Relaxed point defects in Ti2SnO6 (P-31m)

Each is one defect in a periodic cell, named by the atoms that it adds and removes. Nearby atoms may have rearranged, and its site needn't be the most stable one. Unless it was free, the lattice is the bulk crystal's, which may come from another functional.

Co in place of one Ti atom (CoO48Sn8Ti15, charge -1), loosely relaxed in r2SCAN:
72
Lattice="-10.0247 0 0 -5.0123 8.6816 0 -2.5062 4.3408 -8.8974" pbc="T T T"
O -13.361 5.849 -7.85
O -8.391 5.831 -7.851
O -15.89 10.17 -7.853
O -13.382 11.513 -7.851
O -8.38 11.533 -7.85
O -10.802 4.339 -7.841
O -5.782 4.355 -7.849
O -10.912 7.204 -7.849
O -5.876 7.186 -7.843
O -13.31 8.647 -7.849
O -8.302 8.678 -7.85
O -10.883 10.175 -7.843
Sn -12.525 4.343 -6.693
Sn -7.515 4.337 -6.708
Sn -10.029 8.681 -6.692
Sn -5.009 8.674 -6.693
O -6.655 2.853 -5.498
O -1.646 2.852 -5.502
O -9.235 4.339 -5.504
O -4.222 4.342 -5.502
O -11.668 5.831 -5.494
O -6.659 5.826 -5.5
O -9.166 7.192 -5.502
O -4.154 7.192 -5.489
O -11.745 8.681 -5.493
O -6.732 8.677 -5.503
O -14.173 10.167 -5.506
O -9.163 10.171 -5.502
Ti -10.02 2.894 -4.458
Ti -10.024 5.785 -4.451
Ti -5.012 5.785 -4.454
Ti -7.517 7.232 -4.452
Ti -12.529 10.126 -4.45
Ti -5.011 2.892 -4.45
Ti -12.526 7.235 -4.444
Ti -7.517 10.125 -4.449
O -8.377 2.847 -3.408
O -3.36 2.85 -3.399
O -10.806 4.339 -3.408
O -5.796 4.338 -3.399
O -8.377 5.825 -3.4
O -3.363 5.826 -3.4
O -10.882 7.192 -3.398
O -5.874 7.189 -3.4
O -13.316 8.683 -3.395
O -8.304 8.679 -3.403
O -10.878 10.169 -3.403
O -5.871 10.165 -3.413
Sn -12.523 4.34 -2.209
Sn -7.52 4.333 -2.209
Sn -10.022 8.68 -2.194
Sn -5.016 8.683 -2.21
O -9.19 1.51 -1.053
O -4.13 1.493 -1.054
O -6.652 2.847 -1.057
O -11.638 2.864 -1.051
O -9.241 4.308 -1.053
O -4.225 4.338 -1.052
O -11.667 5.836 -1.061
O -6.659 5.831 -1.053
O -11.755 8.696 -1.051
O -6.737 8.679 -1.06
O -14.172 7.196 -1.049
O -9.168 7.176 -1.049
Ti -7.624 1.501 -0.003
Ti -2.403 1.502 -0.001
Ti -5.011 2.843 -0.002
Co -10.022 2.894 -0.002
Ti -10.025 5.671 -0.002
Ti -5.012 5.779 -0.002
Ti -12.495 7.254 -0.005
Ti -7.551 7.254 -0.001

Co in place of one Ti atom (CoO48Sn8Ti15, charge +1, atomic moments summing to 3.8 μB), loosely relaxed in r2SCAN:
72
Lattice="-10.0247 0 0 -5.0123 8.6816 0 -2.5062 4.3408 -8.8974" pbc="T T T"
Ti -15.036 11.559 -8.878
Ti -4.979 5.754 -8.81
O -10.82 4.357 -7.861
O -8.394 5.838 -7.852
O -10.996 7.203 -7.887
O -5.848 7.205 -7.86
O -13.266 8.616 -7.874
O -8.318 8.676 -7.859
O -10.886 10.157 -7.867
O -13.392 11.519 -7.86
O -5.799 4.334 -7.84
O -3.384 5.801 -7.803
O -15.883 10.161 -7.847
O -8.38 11.517 -7.846
Sn -7.53 4.328 -6.669
Sn -2.501 4.332 -6.651
Sn -15.03 8.674 -6.651
Sn -10.035 8.702 -6.663
O -11.665 2.846 -5.499
O -6.655 2.848 -5.494
O -9.248 4.335 -5.508
O -4.226 4.335 -5.489
O -11.663 5.845 -5.506
O -6.655 5.831 -5.517
O -14.172 7.189 -5.498
O -9.18 7.197 -5.522
O -11.757 8.683 -5.506
O -6.737 8.685 -5.506
O -14.17 10.17 -5.511
O -9.162 10.18 -5.495
Ti -10.023 2.891 -4.457
Ti -10.022 5.794 -4.457
Ti -5.018 5.784 -4.453
Ti -7.515 7.235 -4.469
Ti -5.007 2.897 -4.45
Ti -12.534 7.232 -4.428
Ti -12.528 10.125 -4.445
Ti -7.521 10.123 -4.45
O -8.383 2.839 -3.395
O -3.355 2.841 -3.379
O -10.803 4.343 -3.403
O -5.789 4.342 -3.395
O -13.389 5.833 -3.401
O -8.379 5.835 -3.421
O -10.885 7.195 -3.395
O -5.884 7.182 -3.408
O -13.32 8.688 -3.385
O -8.296 8.676 -3.405
O -15.898 10.177 -3.391
O -10.886 10.175 -3.394
Sn -7.513 4.345 -2.257
Sn -12.52 4.341 -2.244
Sn -10.01 8.694 -2.232
Sn -5.03 8.671 -2.241
O -4.211 4.333 -1.051
O -9.232 4.373 -1.099
O -6.649 5.839 -1.061
O -9.156 7.198 -1.057
O -11.758 8.695 -1.056
O -4.135 1.498 -1.041
O -9.211 1.553 -1.027
O -11.561 2.849 -1.011
O -6.686 2.861 -1.033
O -11.672 5.805 -1.041
O -14.176 7.201 -1.039
O -6.726 8.689 -1.042
Ti -9.994 5.786 -0.068
Ti -7.516 1.428 -0.031
Co -10.027 2.91 -0.004
Ti -5 2.871 -0.013
Ti -5.006 5.765 -0.003
Ti -7.485 7.221 -0.008

Co in place of one Ti atom (CoO48Sn8Ti15, charge +3), loosely relaxed in r2SCAN:
72
Lattice="-10.0247 0 0 -5.0123 8.6816 0 -2.5062 4.3408 -8.8974" pbc="T T T"
Ti -10.034 5.808 -8.896
Ti -5.008 5.787 -8.885
Ti -12.537 10.143 -8.889
Ti -7.517 10.127 -8.882
O -10.836 4.365 -7.871
O -5.785 4.361 -7.853
O -8.402 5.849 -7.856
O -13.358 5.917 -7.867
O -10.98 7.195 -7.862
O -5.86 7.212 -7.874
O -13.277 8.618 -7.87
O -8.314 8.683 -7.852
O -15.896 10.174 -7.855
O -10.896 10.157 -7.863
O -13.399 11.523 -7.851
O -8.392 11.54 -7.849
Sn -12.54 4.368 -6.683
Sn -7.518 4.354 -6.689
Sn -10.044 8.686 -6.675
Sn -5.009 8.674 -6.678
O -11.676 2.872 -5.505
O -6.663 2.857 -5.507
O -9.243 4.348 -5.514
O -4.231 4.357 -5.511
O -11.664 5.847 -5.504
O -6.66 5.852 -5.514
O -14.171 7.192 -5.506
O -9.176 7.203 -5.506
O -11.766 8.688 -5.504
O -6.735 8.696 -5.497
O -14.18 10.174 -5.517
O -9.173 10.181 -5.499
Ti -10.035 2.894 -4.502
Ti -5.006 2.911 -4.457
Ti -10.013 5.809 -4.454
Ti -5.028 5.79 -4.454
Ti -7.509 7.248 -4.453
Ti -12.547 7.245 -4.413
Ti -12.528 10.141 -4.448
Ti -7.535 10.128 -4.45
O -8.395 2.847 -3.401
O -3.364 2.857 -3.397
O -5.804 4.345 -3.409
O -10.799 4.354 -3.397
O -13.386 5.835 -3.402
O -8.384 5.833 -3.401
O -10.892 7.203 -3.391
O -5.872 7.199 -3.408
O -13.326 8.696 -3.389
O -8.299 8.687 -3.395
O -15.905 10.196 -3.397
O -10.891 10.181 -3.4
Sn -12.522 4.337 -2.227
Sn -7.532 4.339 -2.235
Sn -10.021 8.694 -2.217
Sn -5.029 8.705 -2.227
O -4.138 1.511 -1.054
O -4.236 4.346 -1.061
O -6.674 5.836 -1.054
O -11.768 8.702 -1.052
O -9.21 1.579 -1.037
O -11.586 2.85 -1.042
O -6.686 2.869 -1.043
O -9.297 4.283 -1.044
O -11.674 5.815 -1.037
O -14.186 7.209 -1.048
O -9.174 7.181 -1.05
O -6.725 8.699 -1.038
Co -10.034 2.909 -0.013
Ti -5.01 2.911 -0.016
Ti -12.553 7.243 -0.019
Ti -7.501 7.229 -0.02

Co in place of one Ti atom (CoO48Sn8Ti15, charge -3, atomic moments summing to 2.1 μB), loosely relaxed in r2SCAN:
72
Lattice="-10.0247 0 0 -5.0123 8.6816 0 -2.5062 4.3408 -8.8974" pbc="T T T"
O -5.796 4.34 -7.855
O -8.376 5.828 -7.855
O -13.39 11.529 -7.855
O -10.796 4.336 -7.841
O -3.386 5.751 -7.813
O -10.807 7.208 -7.812
O -5.88 7.185 -7.841
O -13.369 8.737 -7.812
O -8.283 8.682 -7.845
O -10.885 10.179 -7.84
O -5.883 10.186 -7.842
O -8.383 11.515 -7.845
Sn -7.522 4.339 -6.711
Sn -2.498 4.307 -6.688
Sn -9.997 8.699 -6.691
Sn -5.041 8.701 -6.688
O -11.671 2.853 -5.489
O -6.666 2.862 -5.503
O -9.235 4.338 -5.505
O -4.226 4.331 -5.505
O -11.666 5.82 -5.511
O -6.659 5.826 -5.514
O -9.163 7.205 -5.493
O -4.162 7.205 -5.508
O -11.735 8.686 -5.511
O -6.738 8.683 -5.503
O -14.183 10.177 -5.493
O -9.158 10.173 -5.504
Ti -5.028 2.882 -4.451
Ti -10.021 5.787 -4.451
Ti -5.002 5.786 -4.482
Ti -12.52 7.233 -4.474
Ti -7.522 7.229 -4.451
Ti -12.533 10.125 -4.451
Ti -10.018 2.899 -4.428
Ti -7.512 10.134 -4.42
O -8.367 2.854 -3.391
O -3.372 2.853 -3.397
O -10.814 4.346 -3.391
O -5.791 4.341 -3.397
O -8.365 5.821 -3.409
O -3.362 5.826 -3.413
O -10.882 7.193 -3.397
O -5.871 7.183 -3.399
O -13.312 8.67 -3.408
O -8.305 8.679 -3.387
O -10.876 10.155 -3.399
O -5.864 10.152 -3.393
Sn -7.488 4.352 -2.211
Sn -2.529 4.36 -2.214
Sn -5.008 8.644 -2.214
Sn -10.025 8.675 -2.19
O -9.14 1.412 -1.09
O -6.649 2.843 -1.062
O -1.723 2.869 -1.089
O -4.242 4.342 -1.056
O -9.184 4.395 -1.089
O -11.665 5.841 -1.061
O -6.644 5.845 -1.058
O -4.142 7.172 -1.059
O -6.739 8.675 -1.06
O -4.149 1.487 -1.047
O -9.163 7.191 -1.046
O -11.745 8.679 -1.046
Ti -7.642 1.518 -0.004
Ti -2.38 1.517 -0.002
Ti -5.01 2.834 -0.002
Co -10.021 2.892 -0.002
Ti -10.023 5.641 0
Ti -5.012 5.785 -0.002
Ti -12.482 7.26 -0.002
Ti -7.566 7.262 -0.002

Co in place of one Ti atom (CoO48Sn8Ti15, charge -2, atomic moments summing to 3 μB), relaxed in r2SCAN:
72
Lattice="-10.0247 0 0 -5.0123 8.6816 0 -2.5062 4.3408 -8.8974" pbc="T T T"
O -8.381 5.827 -7.85
O -10.798 4.333 -7.836
O -5.795 4.346 -7.849
O -3.38 5.755 -7.809
O -10.813 7.21 -7.809
O -5.879 7.188 -7.837
O -13.366 8.729 -7.809
O -8.28 8.679 -7.844
O -15.904 10.189 -7.845
O -10.88 10.179 -7.839
O -13.385 11.525 -7.85
O -8.388 11.512 -7.842
Sn -7.519 4.337 -6.719
Sn -2.501 4.314 -6.693
Sn -10.002 8.691 -6.695
Sn -5.031 8.695 -6.694
O -1.645 2.849 -5.489
O -6.662 2.853 -5.497
O -9.234 4.338 -5.496
O -4.228 4.33 -5.491
O -11.664 5.823 -5.497
O -6.657 5.826 -5.503
O -9.155 7.196 -5.486
O -4.158 7.193 -5.498
O -11.739 8.684 -5.499
O -6.734 8.684 -5.496
O -14.183 10.178 -5.484
O -9.161 10.17 -5.496
Ti -5.022 2.886 -4.451
Ti -10.02 5.787 -4.451
Ti -5.006 5.784 -4.475
Ti -12.519 7.235 -4.47
Ti -7.517 7.232 -4.451
Ti -12.538 10.122 -4.451
Ti -10.016 2.9 -4.432
Ti -7.517 10.131 -4.426
O -8.371 2.851 -3.403
O -3.374 2.851 -3.411
O -10.811 4.346 -3.404
O -5.796 4.341 -3.405
O -8.368 5.832 -3.415
O -3.365 5.828 -3.413
O -10.882 7.193 -3.407
O -5.869 7.185 -3.405
O -13.312 8.67 -3.418
O -8.304 8.681 -3.398
O -10.883 10.164 -3.404
O -5.872 10.162 -3.403
Sn -7.497 4.351 -2.206
Sn -2.524 4.354 -2.209
Sn -10.026 8.678 -2.184
Sn -5.008 8.654 -2.208
O -9.146 1.418 -1.093
O -4.144 1.486 -1.054
O -6.647 2.847 -1.063
O -1.716 2.872 -1.092
O -4.246 4.339 -1.059
O -9.185 4.389 -1.093
O -11.669 5.841 -1.066
O -6.647 5.849 -1.058
O -14.163 7.173 -1.057
O -9.167 7.188 -1.051
O -11.746 8.687 -1.053
O -6.737 8.673 -1.065
Ti -7.64 1.514 -0.002
Ti -2.38 1.516 -0.002
Ti -5.007 2.833 -0.003
Co -10.024 2.891 -0.002
Ti -10.024 5.645 -0.003
Ti -5.014 5.783 -0.002
Ti -12.481 7.261 -0.003
Ti -7.565 7.264 -0.001

Co in place of one Ti atom (CoO120Sn20Ti39, atomic moments summing to 1 μB), relaxed in r2SCAN:
180
Lattice="-5.0123 8.6816 -8.8974 10.0247 0 -8.8974 -12.5308 -4.3408 -4.4487" pbc="T T T"
O -5.8 4.343 -21.197
Sn -7.505 4.356 -20.025
O -9.232 4.347 -18.854
O -6.657 2.854 -18.845
O -4.229 4.341 -18.844
O -1.646 5.831 -18.845
O 0.861 7.197 -18.838
Ti -7.514 1.449 -17.795
Ti -5.013 2.892 -17.795
Ti -5.01 5.787 -17.789
Ti 0 5.787 -17.793
Ti 2.505 7.246 -17.787
O -3.285 0.002 -16.752
O -5.869 1.488 -16.746
O -3.367 2.847 -16.747
O -8.379 2.851 -16.746
O -10.812 4.337 -16.746
O -5.795 4.34 -16.742
O -0.785 4.339 -16.742
O -3.364 5.83 -16.745
O 1.645 5.835 -16.742
O -0.861 7.194 -16.747
O 4.155 7.204 -16.742
Sn -4.991 0.003 -15.566
Sn -12.539 4.343 -15.567
Sn -7.516 4.336 -15.565
Sn -2.504 4.331 -15.566
Sn 2.507 4.339 -15.571
O -4.087 -1.484 -14.383
O -1.749 -0.061 -14.383
O -6.718 -0.005 -14.399
O -9.16 1.487 -14.396
O -4.149 1.487 -14.394
O 0.851 1.48 -14.398
O -6.651 2.846 -14.393
O -1.65 2.821 -14.402
O 3.365 2.849 -14.392
O -11.671 2.852 -14.398
O -9.239 4.341 -14.393
O -4.221 4.337 -14.388
O 0.781 4.338 -14.399
O -14.275 4.359 -14.403
O -6.657 5.829 -14.392
O -1.648 5.828 -14.394
O 3.369 5.83 -14.397
O -4.152 7.191 -14.393
O 0.862 7.191 -14.4
Ti -15.037 2.903 -13.357
Ti -0.011 2.888 -13.354
Ti 2.508 7.235 -13.351
Ti -4.964 -2.867 -13.346
Co -2.506 -1.447 -13.346
Ti -7.511 1.442 -13.346
Ti -2.507 1.391 -13.345
Ti 2.499 1.444 -13.344
Ti -10.023 2.892 -13.346
Ti -5.002 2.888 -13.338
Ti 5.011 2.895 -13.34
Ti -10.027 5.789 -13.342
Ti -5.013 5.787 -13.341
Ti 0 5.787 -13.348
Ti -2.508 7.234 -13.343
O -3.328 -2.799 -12.31
O -5.869 -1.492 -12.299
O -0.927 -1.485 -12.31
O -3.265 -0.059 -12.309
O -8.298 -0.005 -12.301
O 1.706 -0.002 -12.292
O -10.886 1.489 -12.299
O -5.863 1.479 -12.293
O -0.863 1.486 -12.299
O 4.149 1.49 -12.293
O -8.376 2.847 -12.297
O -3.362 2.821 -12.29
O 1.639 2.849 -12.299
O -13.393 2.857 -12.305
O 6.666 2.853 -12.286
O -10.813 4.339 -12.295
O -5.794 4.338 -12.292
O -0.791 4.337 -12.303
O 4.227 4.343 -12.296
O -8.38 5.832 -12.292
O -3.366 5.828 -12.294
O 1.647 5.83 -12.301
O -5.874 7.195 -12.295
O -0.862 7.19 -12.296
Sn -10.019 -0.001 -11.128
Sn -5.004 -0.02 -11.127
Sn -0.022 0.001 -11.126
Sn 5.019 0.005 -11.119
Sn -12.538 4.347 -11.125
Sn -7.518 4.342 -11.12
Sn -2.509 4.331 -11.124
Sn 2.504 4.338 -11.124
O -9.163 -1.493 -9.952
O 0.851 -1.489 -9.956
O -11.742 0 -9.953
O -14.175 1.491 -9.951
O -4.15 1.481 -9.956
O 5.901 1.5 -9.954
O 3.371 2.848 -9.952
O 0.783 4.34 -9.95
O -1.648 5.832 -9.951
O -4.157 7.204 -9.952
O -6.656 -2.851 -9.946
O -1.641 -2.848 -9.941
O -4.15 -1.498 -9.942
O -6.73 -0.004 -9.946
O -1.728 -0.002 -9.941
O 3.293 0 -9.95
O -9.165 1.488 -9.946
O 0.856 1.488 -9.948
O -6.66 2.848 -9.948
O -1.646 2.846 -9.947
O -11.669 2.853 -9.947
O -9.239 4.339 -9.943
O -4.229 4.342 -9.949
O -6.66 5.836 -9.944
Ti -5.013 -2.897 -8.891
Ti -7.519 -1.448 -8.898
Ti -2.508 -1.45 -8.889
Ti 2.504 -1.447 -8.901
Ti -12.529 1.448 -8.905
Ti -7.519 1.441 -8.897
Ti -2.509 1.446 -8.893
Ti 2.506 1.447 -8.903
Ti -10.025 2.89 -8.894
Ti -5.015 2.893 -8.903
Ti -0.001 2.892 -8.898
Ti 5.023 2.885 -8.907
Ti -5.014 5.795 -8.899
Ti -0.003 5.788 -8.901
O -10.887 -1.496 -7.855
O 1.72 -0.001 -7.851
O 4.157 1.485 -7.856
O 1.647 2.85 -7.852
O -3.372 2.851 -7.851
O -5.798 4.342 -7.852
O -0.788 4.342 -7.851
O -3.368 5.837 -7.852
O -8.382 -2.85 -7.848
O -3.366 -2.855 -7.842
O -5.874 -1.493 -7.844
O -0.861 -1.492 -7.843
O -8.308 -0.004 -7.848
O -3.296 -0.001 -7.843
O 6.756 0.019 -7.841
O -10.889 1.48 -7.838
O -5.873 1.49 -7.848
O -0.862 1.49 -7.846
O -8.379 2.848 -7.847
Sn -10.033 -0.02 -6.667
Sn -5.019 0 -6.667
Sn 0.001 -0.002 -6.673
Sn 5.021 0.002 -6.678
Sn -2.511 4.345 -6.679
O -6.665 -2.854 -5.49
O -11.707 -2.799 -5.486
O -9.168 -1.49 -5.495
O -4.154 -1.49 -5.496
O -6.74 -0.003 -5.493
O -1.722 0 -5.499
O 3.293 -0.004 -5.498
O -4.155 1.493 -5.495
O 0.861 1.489 -5.503
O -1.648 2.854 -5.503
O -4.228 4.339 -5.497
Ti -10.073 -2.867 -4.45
Ti -2.507 1.449 -4.453
Ti 2.507 1.445 -4.454
Ti 0 2.895 -4.458
Ti -7.528 -1.453 -4.437
Ti -2.506 -1.447 -4.447
O -8.406 -2.84 -3.391
O -5.876 -1.49 -3.394
O -3.289 0.002 -3.399
O 1.714 0.006 -3.391
O -0.864 1.497 -3.404
Sn -0.013 0.017 -2.22
O -1.719 0.003 -1.048

Co in place of one Ti atom (CoO120Sn20Ti39, charge +2, atomic moments summing to 2.7 μB), relaxed in r2SCAN:
180
Lattice="-5.0123 8.6816 -8.8974 10.0247 0 -8.8974 -12.5308 -4.3408 -4.4487" pbc="T T T"
O -5.826 4.362 -21.22
Sn -7.505 4.343 -20.01
O -9.234 4.346 -18.862
O -4.229 4.339 -18.852
O -6.651 2.846 -18.848
O -1.645 5.834 -18.847
O 0.871 7.205 -18.832
Ti -5.013 2.892 -17.794
Ti -5.005 5.787 -17.795
Ti -0.009 5.786 -17.793
Ti 2.504 7.212 -17.776
O -10.807 4.34 -16.752
O -3.369 5.836 -16.75
O -3.279 -0.001 -16.729
O -5.871 1.495 -16.742
O -3.371 2.847 -16.736
O -8.38 2.851 -16.749
O -5.799 4.348 -16.75
O -0.785 4.342 -16.74
O 1.648 5.834 -16.737
O -0.863 7.195 -16.746
O 4.156 7.204 -16.743
Sn -5.002 0.005 -15.58
Sn -12.527 4.34 -15.574
Sn -7.519 4.338 -15.574
Sn -2.511 4.345 -15.574
Sn 2.516 4.335 -15.571
O -4.052 -1.502 -14.375
O -1.781 -0.084 -14.377
O -6.719 -0.005 -14.399
O -4.147 1.449 -14.369
O -9.161 1.489 -14.395
O 0.851 1.479 -14.398
O -6.652 2.844 -14.398
O -1.651 2.824 -14.41
O 3.367 2.844 -14.391
O -11.672 2.852 -14.398
O -9.243 4.34 -14.4
O -4.222 4.321 -14.386
O 0.784 4.337 -14.403
O -14.272 4.359 -14.409
O -6.658 5.825 -14.396
O -1.65 5.83 -14.395
O 3.37 5.829 -14.4
O -4.154 7.188 -14.396
O 0.859 7.19 -14.4
Ti -2.504 1.478 -13.351
Ti 0.024 2.908 -13.364
Ti 2.512 7.228 -13.355
Co -2.505 -1.445 -13.345
Ti -12.522 1.449 -13.344
Ti -7.521 1.445 -13.346
Ti 2.509 1.444 -13.344
Ti -10.025 2.893 -13.346
Ti -5.036 2.904 -13.33
Ti 5.012 2.897 -13.339
Ti -10.022 5.778 -13.349
Ti -5.015 5.793 -13.349
Ti -0.004 5.797 -13.347
Ti 5.016 5.787 -13.346
Ti -2.513 7.228 -13.34
O -3.325 -2.762 -12.315
O -5.837 -1.476 -12.322
O -0.961 -1.501 -12.318
O -3.23 -0.084 -12.319
O -8.296 -0.004 -12.295
O 1.706 -0.006 -12.292
O -10.887 1.492 -12.293
O -5.862 1.479 -12.293
O -0.867 1.452 -12.324
O 4.149 1.486 -12.293
O -8.376 2.847 -12.298
O -3.362 2.82 -12.286
O 1.64 2.846 -12.295
O 6.665 2.848 -12.28
O -13.403 2.866 -12.306
O -10.813 4.34 -12.295
O -5.798 4.334 -12.29
O -0.792 4.323 -12.309
O 4.227 4.34 -12.294
O -8.386 5.829 -12.293
O -3.371 5.825 -12.295
O 1.643 5.831 -12.304
O -5.879 7.182 -12.295
O -0.864 7.188 -12.293
Sn -10.022 0.001 -11.118
Sn -5.016 -0.012 -11.11
Sn -0.009 0.01 -11.112
Sn 5.016 0 -11.119
Sn -12.529 4.338 -11.119
Sn -7.526 4.34 -11.118
Sn -2.505 4.337 -11.124
Sn 2.503 4.346 -11.126
O -6.659 -2.847 -9.956
O -1.638 -2.841 -9.963
O -4.146 -1.501 -9.965
O 0.853 -1.486 -9.962
O -1.733 0.001 -9.965
O -4.148 1.484 -9.965
O 5.902 1.501 -9.957
O -1.64 2.846 -9.958
O 3.372 2.853 -9.954
O -4.225 4.344 -9.95
O 0.783 4.346 -9.951
O -1.645 5.836 -9.955
O -4.154 7.205 -9.952
O -9.172 -1.494 -9.942
O -11.742 -0.005 -9.942
O -6.739 -0.005 -9.949
O 3.294 0.005 -9.949
O -14.17 1.484 -9.943
O -9.166 1.49 -9.943
O 0.864 1.5 -9.949
O -11.669 2.848 -9.941
O -6.659 2.849 -9.95
O -9.242 4.342 -9.94
O -6.659 5.837 -9.947
Ti -5.016 -2.902 -8.896
Ti -7.519 -1.447 -8.897
Ti -2.506 -1.448 -8.885
Ti 2.508 -1.439 -8.903
Ti -7.517 1.444 -8.897
Ti 2.501 1.446 -8.894
Ti 7.502 1.435 -8.895
Ti -12.527 1.452 -8.9
Ti -2.508 1.454 -8.895
Ti -10.018 2.892 -8.889
Ti -5.017 2.892 -8.905
Ti 0.002 2.899 -8.897
Ti 4.995 2.905 -8.915
Ti -5.012 5.788 -8.902
Ti -2.505 7.211 -8.913
O -3.362 -2.852 -7.854
O -5.865 -1.494 -7.852
O -0.862 -1.485 -7.853
O -3.295 -0.004 -7.853
O -5.868 1.49 -7.85
O -0.863 1.487 -7.853
O 4.17 1.494 -7.857
O -3.365 2.85 -7.854
O -5.793 4.342 -7.852
O -0.789 4.345 -7.851
O -8.379 -2.849 -7.84
O -10.892 -1.503 -7.831
O -8.298 -0.005 -7.844
O 1.721 0.002 -7.848
O 6.754 0.019 -7.836
O -10.888 1.482 -7.831
O -8.377 2.847 -7.843
O 1.649 2.853 -7.848
O -3.367 5.838 -7.849
Sn -10.021 -0.014 -6.683
Sn -5.014 0 -6.674
Sn -0.002 -0.001 -6.674
Sn 5.008 0.001 -6.671
Sn -2.508 4.341 -6.672
O -11.713 -2.761 -5.477
O -6.678 -2.849 -5.488
O -9.199 -1.478 -5.472
O -4.158 -1.491 -5.496
O -6.741 -0.005 -5.498
O -1.721 0.001 -5.495
O 3.287 -0.002 -5.493
O -4.152 1.488 -5.493
O 0.855 1.487 -5.495
O -1.645 2.854 -5.495
O -4.225 4.336 -5.496
Ti -10.004 -2.909 -4.452
Ti -2.51 -1.453 -4.45
Ti -2.514 1.443 -4.451
Ti 2.509 1.44 -4.45
Ti -0.001 2.892 -4.461
Ti -7.499 -1.44 -4.429
O -8.407 -2.843 -3.386
O -5.879 -1.494 -3.391
O -3.286 -0.004 -3.389
O 1.713 0.002 -3.385
O -0.868 1.496 -3.386
Sn -0.014 0.002 -2.235
O -1.692 0.021 -1.023
